Relaxed surfaces of GaCuTe2 (Pna21)

Miller indices refer to the conventional cell with roughly a = 7.3 Å, b = 8.5 Å, c = 7.0 Å. A slab's termination, or an adsorbate's site, needn't be the most stable one. Unless it was free, the lattice is the bulk crystal's, which may come from another functional.

A (010) slab (8 Cu, 8 Ga and 16 Te atoms), relaxed in r2SCAN+rVV10:
32
Lattice="6.9749 0 0 0 7.3011 0 0 0 29.1725" pbc="T T F"
Te 6.129 3.305 6.87
Te 2.515 0.667 7.175
Ga 3.823 2.828 7.724
Cu 0.142 1.241 7.863
Cu 6.894 4.173 9.152
Te 6.111 6.674 9.233
Ga 3.462 6.759 9.311
Te 2.489 4.3 9.385
Te 6.032 3.056 11.318
Ga 6.937 0.573 11.42
Cu 3.468 3.029 11.406
Te 2.609 0.628 11.502
Ga 6.942 4.233 13.498
Te 2.616 4.264 13.487
Cu 3.476 6.663 13.538
Te 6.03 6.703 13.59
Te 2.542 0.598 15.582
Cu 6.964 0.638 15.634
Te 6.103 3.037 15.686
Ga 3.455 3.068 15.675
Te 6.097 6.673 17.671
Cu 6.956 4.272 17.766
Ga 3.449 6.728 17.752
Te 2.544 4.245 17.855
Te 5.976 3.001 19.788
Ga 6.95 0.542 19.862
Te 2.624 0.627 19.94
Cu 3.407 3.128 20.02
Cu 3.629 6.06 21.309
Ga 0.335 4.473 21.449
Te 6.003 6.634 21.998
Te 2.642 3.996 22.302

A (100) slab (8 Cu, 8 Ga and 16 Te atoms), relaxed in r2SCAN+rVV10:
32
Lattice="6.9749 0 0 0 8.4509 0 0 0 26.4855" pbc="T T F"
Te 6.236 5.192 6.907
Te 6.045 1.044 7.203
Cu 3.939 4.996 7.776
Te 2.525 7.072 8.161
Ga 6.83 7.246 8.332
Ga 3.776 0.843 8.36
Te 2.457 3.095 8.441
Cu 6.818 3.205 8.38
Cu 3.458 7.615 10.517
Te 6.076 3.201 10.823
Ga 3.43 3.354 10.888
Te 6.027 7.529 10.851
Te 2.535 1.122 11.977
Ga 6.93 5.36 12.026
Te 2.609 5.571 12.004
Cu 6.948 1.153 12.079
Cu 3.46 5.378 14.406
Ga 3.443 1.135 14.46
Te 6.096 1.345 14.481
Te 6.023 5.348 14.509
Te 2.54 3.304 15.634
Ga 6.917 7.58 15.598
Te 2.588 7.427 15.663
Cu 6.946 3.389 15.968
Te 5.945 7.32 18.044
Ga 0.289 5.069 18.126
Cu 3.331 7.43 18.105
Ga 3.343 3.021 18.154
Te 6.012 2.846 18.325
Cu 0.452 0.77 18.71
Te 2.558 5.27 19.283
Te 2.748 0.967 19.579

A (120) slab (12 Cu, 12 Ga and 24 Te atoms), relaxed in r2SCAN+rVV10:
48
Lattice="6.9749 0 0 0 16.8712 0 0 0 22.9117" pbc="T T F"
Te 2.687 6.293 6.896
Te 2.695 10.501 6.978
Te 2.616 2.09 7.068
Te 2.676 14.719 7.07
Ga 0.391 6.342 7.828
Cu 0.374 10.436 7.834
Cu 0.332 14.697 7.878
Ga 0.242 2.138 7.961
Cu 3.276 4.249 8.314
Cu 3.31 8.382 8.276
Te 5.885 4.271 8.424
Te 5.934 8.438 8.385
Ga 3.38 12.529 8.39
Te 6.091 12.568 8.38
Ga 3.337 16.829 8.449
Te 6.025 16.783 8.374
Te 2.489 4.229 10.746
Te 2.568 8.452 10.743
Cu 6.934 0.008 10.792
Cu 6.892 4.255 10.833
Ga 6.89 8.392 10.87
Te 2.598 12.613 10.93
Ga 6.939 12.572 10.861
Te 2.513 16.814 10.932
Te 6.085 2.112 11.982
Ga 3.403 6.333 12.042
Te 6.001 14.781 11.979
Ga 3.451 2.152 12.05
Cu 3.405 10.469 12.079
Cu 3.447 14.716 12.12
Te 6.055 6.272 12.169
Te 5.977 10.495 12.166
Te 2.604 2.156 14.532
Ga 6.867 2.195 14.522
Te 2.447 6.286 14.527
Te 2.398 10.453 14.488
Te 2.538 14.812 14.538
Ga 6.825 14.766 14.463
Cu 6.797 6.342 14.636
Cu 6.763 10.475 14.598
Cu 3.819 0.027 15.034
Ga 3.73 12.586 14.951
Cu 3.861 4.288 15.077
Ga 3.878 8.382 15.084
Te 6.164 0.005 15.842
Te 6.103 12.635 15.844
Te 6.182 4.224 15.934
Te 6.175 8.431 16.016

A (110) slab (8 Cu, 8 Ga and 16 Te atoms), relaxed in r2SCAN+rVV10 with the first 13 atoms held:
32
Lattice="6.9749 0 0 0 11.1679 0 0 0 24.4157" pbc="T T F"
Te 2.635 4.332 9.982
Cu 3.497 1.958 10.381
Te 6.053 1.938 10.451
Cu 0.01 8.375 11.345
Te 2.566 8.303 11.354
Cu 3.497 5.945 11.761
Te 6.053 6.017 11.751
Cu 0.01 1.193 12.725
Te 2.566 1.213 12.655
Te 6.123 9.987 13.123
Ga 3.48 9.972 13.178
Ga 6.967 5.149 14.059
Te 2.635 5.206 14.052
Te 2.694 7.725 7.068
Te 6.194 5.077 7.493
Cu 0.346 7.292 7.804
Ga 3.807 5.727 8.21
Te 2.731 0.542 8.357
Ga 0.284 0.245 8.994
Te 6.117 9.117 9.01
Ga 3.436 9.291 9.098
Ga 6.96 4.383 9.926
Te 6.121 2.726 14.552
Ga 3.45 2.741 14.694
Cu 3.803 7.014 15.307
Te 2.628 9.203 15.526
Ga 6.901 9.153 15.542
Te 6.156 6.67 16.017
Cu 0.332 1.459 16.391
Cu 3.788 11.162 16.661
Te 2.634 2.176 17.034
Te 6.116 10.69 17.428

A (210) slab (16 Cu, 16 Ga and 32 Te atoms), relaxed in r2SCAN+rVV10 with the first 24 atoms held:
64
Lattice="6.9749 0 0 0 18.4112 0 0 0 27.1157" pbc="T T F"
Cu 3.497 13.775 11.32
Te 6.053 13.846 11.332
Te 2.566 16.146 11.639
Cu 0.01 16.218 11.652
Cu 3.497 2.628 12.158
Te 6.053 2.588 12.219
Ga 6.967 5.043 12.443
Te 2.635 5.012 12.491
Ga 3.48 9.908 13.049
Te 6.123 9.852 13.04
Ga 6.967 12.326 13.274
Te 2.635 12.382 13.283
Te 6.123 17.222 13.832
Ga 3.48 17.191 13.88
Te 2.566 1.235 14.104
Cu 0.01 1.195 14.165
Cu 3.497 6.017 14.671
Te 6.053 6.088 14.684
Te 2.566 8.388 14.991
Cu 0.01 8.46 15.003
Cu 3.497 13.281 15.509
Te 6.053 13.241 15.57
Te 2.635 15.665 15.842
Ga 6.967 15.697 15.794
Te 6.128 14.21 7.152
Te 2.593 16.769 7.427
Te 6.091 3.082 7.749
Ga 3.723 14.535 7.961
Te 2.555 5.694 8.146
Cu 0.238 16.251 8.105
Cu 3.767 3.558 8.536
Te 6.238 10.169 8.592
Cu 0.201 5.071 8.783
Ga 6.857 12.586 9.12
Te 2.589 12.61 9.176
Cu 3.936 10.492 9.42
Ga 3.463 17.741 9.73
Ga 6.918 1.837 9.819
Te 6.1 17.715 9.775
Te 2.617 1.787 9.921
Ga 3.443 6.455 10.426
Te 6.116 6.591 10.499
Te 2.539 8.941 10.813
Cu 6.922 9.028 10.754
Te 6.128 2 16.437
Ga 3.448 1.937 16.502
Te 2.636 4.49 16.572
Ga 6.97 4.481 16.573
Te 6.157 9.701 17.149
Ga 3.514 9.415 17.215
Te 2.551 11.895 17.435
Cu 0.011 12.206 17.751
Cu 0.41 0.314 17.851
Te 6.006 16.613 18.075
Cu 3.399 16.68 18.073
Cu 3.733 5.971 18.239
Ga 0.273 7.716 18.347
Te 2.742 0.675 18.624
Te 6.108 5.498 18.884
Ga 0.378 14.461 18.852
Te 2.666 7.999 19.26
Ga 3.747 13.173 19.322
Te 2.556 15.257 20.113
Te 6.039 12.519 20.168

A (110) slab (16 Cu, 16 Ga and 32 Te atoms), relaxed in r2SCAN+rVV10:
64
Lattice="6.9749 0 0 0 22.3358 0 0 0 25.7256" pbc="T T F"
Te 2.633 19.593 6.887
Te 6.108 16.943 7.307
Cu 0.312 19.123 7.653
Cu 3.8 17.632 7.934
Te 2.663 1.203 8.3
Te 2.514 12.453 8.445
Te 6.087 21.045 8.825
Te 6.058 9.887 8.884
Ga 3.392 21.025 8.854
Cu 0.323 0.874 9.056
Cu 0.155 12.133 9.225
Ga 3.637 10.473 9.539
Te 2.597 5.184 9.668
Ga 6.878 16.469 9.682
Te 2.574 16.436 9.786
Ga 3.332 2.708 10.285
Te 6.027 2.651 10.278
Te 6.034 14.017 10.407
Ga 3.401 14.063 10.422
Ga 0.203 4.919 10.5
Ga 6.938 20.247 11.179
Ga 6.896 9.208 11.269
Te 2.598 20.281 11.263
Te 2.557 9.024 11.368
Cu 3.404 6.6 11.617
Cu 3.462 17.908 11.676
Te 5.957 6.772 11.812
Te 6.016 17.874 11.769
Te 2.493 1.856 12.634
Cu 6.912 1.968 12.621
Cu 6.928 13.194 12.65
Te 2.504 13.095 12.71
Te 5.991 21.938 13.016
Cu 3.424 10.729 13.104
Te 5.98 10.842 13.092
Cu 3.441 21.839 13.076
Te 2.47 5.926 13.914
Cu 6.95 17.126 14.05
Te 2.529 17.16 13.956
Cu 6.892 6.098 14.109
Te 6.045 3.674 14.357
Ga 3.408 3.489 14.457
Ga 3.45 14.786 14.547
Te 6.085 14.752 14.462
Ga 3.69 7.779 15.225
Te 2.547 21.016 15.319
Ga 6.888 20.97 15.304
Te 2.54 10.046 15.448
Ga 6.819 9.989 15.44
Te 6.062 18.597 15.94
Ga 3.39 18.565 16.044
Te 6.085 7.513 16.058
Ga 0.149 2.224 16.186
Cu 3.643 0.565 16.501
Cu 3.81 11.823 16.67
Te 2.571 2.811 16.841
Te 2.6 13.989 16.901
Ga 6.88 14.008 16.871
Te 6.001 0.244 17.281
Te 6.15 11.494 17.426
Cu 0.312 17.401 17.791
Cu 3.8 15.911 18.073
Te 2.621 18.09 18.419
Te 6.121 15.44 18.839

A (210) slab (32 Cu, 32 Ga and 64 Te atoms), relaxed in r2SCAN+rVV10:
128
Lattice="6.9749 0 0 0 36.8225 0 0 0 27.9084" pbc="T T F"
Te 5.943 33.234 7.124
Te 2.478 35.897 7.19
Te 6.034 22.063 7.879
Te 6.149 3.44 7.995
Ga 0.205 35.217 8.07
Te 2.567 24.561 8.176
Te 2.611 5.967 8.322
Te 6.115 10.676 8.506
Te 6.176 29.479 8.542
Ga 3.814 33.979 8.483
Te 2.566 13.312 8.831
Ga 3.754 3.764 8.884
Ga 3.717 22.378 8.948
Cu 0.223 24.036 8.874
Cu 0.24 5.49 8.977
Te 6.209 17.893 9.181
Cu 6.833 31.868 9.168
Cu 3.793 11.193 9.266
Te 2.452 31.866 9.278
Cu 3.854 29.774 9.353
Cu 0.211 12.708 9.476
Te 2.505 20.218 9.556
Cu 3.467 36.177 9.613
Ga 6.807 20.32 9.701
Cu 3.91 18.167 10.02
Te 6.007 36.445 10.008
Te 2.65 1.823 10.147
Ga 0.006 2.094 10.086
Ga 3.417 25.641 10.406
Te 6.05 25.655 10.381
Ga 3.471 7.012 10.626
Te 6.109 6.98 10.628
Ga 6.929 9.53 10.639
Ga 6.887 28.173 10.627
Te 2.633 9.474 10.709
Te 2.583 28.097 10.739
Ga 3.448 14.127 11.095
Te 6.118 14.291 11.128
Cu 6.914 16.738 11.332
Te 2.528 16.62 11.414
Te 6.036 32.765 11.446
Cu 3.45 21.563 11.562
Ga 3.392 32.653 11.625
Te 2.51 35.13 11.797
Te 6.023 21.589 11.899
Cu 6.931 35.081 11.999
Cu 6.939 23.992 12.121
Cu 3.509 3.068 12.22
Te 2.524 23.922 12.211
Te 6.07 3.144 12.302
Te 2.572 5.442 12.539
Cu 0.016 5.534 12.543
Cu 3.507 10.366 12.938
Te 6.066 10.352 13.014
Cu 3.464 28.846 13.014
Ga 0.005 12.817 13.12
Te 6.015 28.83 13.053
Te 2.648 12.764 13.21
Ga 6.914 31.26 13.41
Te 6.14 17.569 13.621
Ga 3.488 17.678 13.601
Te 2.579 31.176 13.583
Te 2.626 20.189 13.684
Ga 6.951 20.048 13.821
Ga 3.463 36.113 14.087
Te 6.114 35.973 14.224
Ga 0 1.661 14.308
Te 2.652 1.77 14.287
Te 6.067 24.985 14.326
Ga 3.427 24.902 14.498
Te 6.135 6.575 14.698
Ga 3.492 6.522 14.788
Te 2.578 8.987 14.894
Te 2.528 27.331 14.856
Cu 6.951 27.316 14.895
Cu 0.019 8.973 14.971
Cu 3.504 13.805 15.365
Te 6.059 13.897 15.37
Te 2.583 16.195 15.606
Cu 0.022 16.272 15.688
Te 6.011 32.24 15.697
Cu 3.452 32.17 15.787
Cu 3.444 21.08 15.909
Te 2.536 34.573 16.01
Te 5.997 21.032 16.112
Ga 6.879 23.508 16.284
Cu 6.938 34.598 16.347
Te 6.015 2.719 16.494
Te 2.549 23.396 16.462
Cu 3.427 2.601 16.577
Te 2.631 5.048 16.78
Ga 6.935 5.212 16.814
Te 6.12 9.865 17.199
Te 6.071 28.065 17.17
Ga 3.441 9.809 17.269
Ga 6.958 12.327 17.283
Te 2.622 12.359 17.28
Ga 3.399 27.988 17.281
Te 2.563 30.507 17.527
Ga 6.904 30.521 17.502
Ga 3.494 17.245 17.822
Te 6.138 17.516 17.762
Cu 0.423 1.172 17.888
Te 2.52 19.717 17.901
Ga 3.32 35.842 18.208
Cu 6.955 19.985 18.295
Cu 3.698 6.631 18.432
Te 5.992 35.943 18.352
Cu 0.306 8.146 18.642
Te 5.94 24.296 18.631
Cu 0.366 26.388 18.555
Te 2.721 1.446 18.728
Cu 3.345 24.294 18.741
Cu 3.728 13.849 18.932
Ga 0.267 15.575 19.025
Cu 3.711 32.125 19.034
Ga 0.229 33.784 18.96
Te 6.054 6.027 19.077
Te 2.627 8.663 19.402
Ga 0.326 22.183 19.426
Te 2.688 26.683 19.366
Te 6.098 13.372 19.586
Te 6.054 31.601 19.732
Ga 3.693 20.945 19.839
Te 2.662 15.899 19.913
Te 2.546 34.098 20.029
Te 5.965 20.264 20.718
Te 2.455 22.928 20.784
